Relaxed structures: Li5GaN2Te

In Li5GaN2Te, one Te atom in 4 was replaced by Cl, As or Sb. All runs used one cell of 36 atoms, in which the atoms and the lattice relaxed.

Li5GaN2Te (P4/mmm), relaxed in PBEsol (VASP):
{"group": "P4/mmm", "cell": {"a": 4.325, "c": 7.425}, "sites": [["Ga", "1c", 0.5, 0.5, 0], ["Li", "1d", 0.5, 0.5, 0.5], ["Li", "4i", 0, 0.5, 0.2407], ["N", "2h", 0.5, 0.5, 0.2516], ["Te", "1a", 0, 0, 0]]}

Li5GaN2Te (P4/mmm), relaxed in rSCAN (VASP):
{"group": "P4/mmm", "cell": {"a": 4.38, "c": 7.417}, "sites": [["Ga", "1c", 0.5, 0.5, 0], ["Li", "1d", 0.5, 0.5, 0.5], ["Li", "4i", 0, 0.5, 0.2371], ["N", "2h", 0.5, 0.5, 0.251], ["Te", "1a", 0, 0, 0]]}

Cl substituting for Te in Li5GaN2Te (P4/mmm), 1 in 4, relaxed in PBEsol (VASP):
{"group": "I4/mmm", "cell": {"a": 8.61, "c": 14.777}, "sites": [["Cl", "2a", 0, 0, 0], ["Ga", "8h", 0.2436, 0.2436, 0.5], ["Li", "8f", 0.25, 0.25, 0.25], ["Li", "16n", 0, 0.2443, 0.118], ["Li", "16n", 0, 0.2565, 0.3765], ["N", "16m", 0.2434, 0.2434, 0.1245], ["Te", "2b", 0, 0, 0.5], ["Te", "4c", 0, 0.5, 0]]}

As substituting for Te in Li5GaN2Te (P4/mmm), 1 in 4, relaxed in PBEsol (VASP):
{"group": "I4/mmm", "cell": {"a": 8.522, "c": 14.893}, "sites": [["As", "2a", 0, 0, 0], ["Ga", "8h", 0.2373, 0.2373, 0], ["Li", "8f", 0.25, 0.25, 0.25], ["Li", "16n", 0, 0.2415, 0.121], ["Li", "16n", 0, 0.2512, 0.3818], ["N", "16m", 0.2479, 0.2479, 0.1259], ["Te", "2b", 0, 0, 0.5], ["Te", "4c", 0, 0.5, 0]]}

Sb substituting for Te in Li5GaN2Te (P4/mmm), 1 in 4, spin-polarized, relaxed in PBEsol (VASP):
{"group": "I4/mmm", "cell": {"a": 8.608, "c": 14.903}, "sites": [["Ga", "8h", 0.2413, 0.2413, 0], ["Li", "8f", 0.25, 0.25, 0.25], ["Li", "16n", 0, 0.249, 0.3819], ["Li", "16n", 0, 0.2525, 0.1228], ["N", "16m", 0.25, 0.25, 0.126], ["Sb", "2a", 0, 0, 0], ["Te", "2b", 0, 0, 0.5], ["Te", "4c", 0, 0.5, 0]]}

Sb substituting for Te in Li5GaN2Te (P4/mmm), 1 in 4, spin-polarized, relaxed in rSCAN (VASP):
{"group": "I4/mmm", "cell": {"a": 8.691, "c": 14.908}, "sites": [["Ga", "8h", 0.2397, 0.2397, 0], ["Li", "8f", 0.25, 0.25, 0.25], ["Li", "16n", 0, 0.2481, 0.3831], ["Li", "16n", 0, 0.2568, 0.1219], ["N", "16m", 0.2488, 0.2488, 0.1259], ["Sb", "2a", 0, 0, 0], ["Te", "2b", 0, 0, 0.5], ["Te", "4c", 0, 0.5, 0]]}
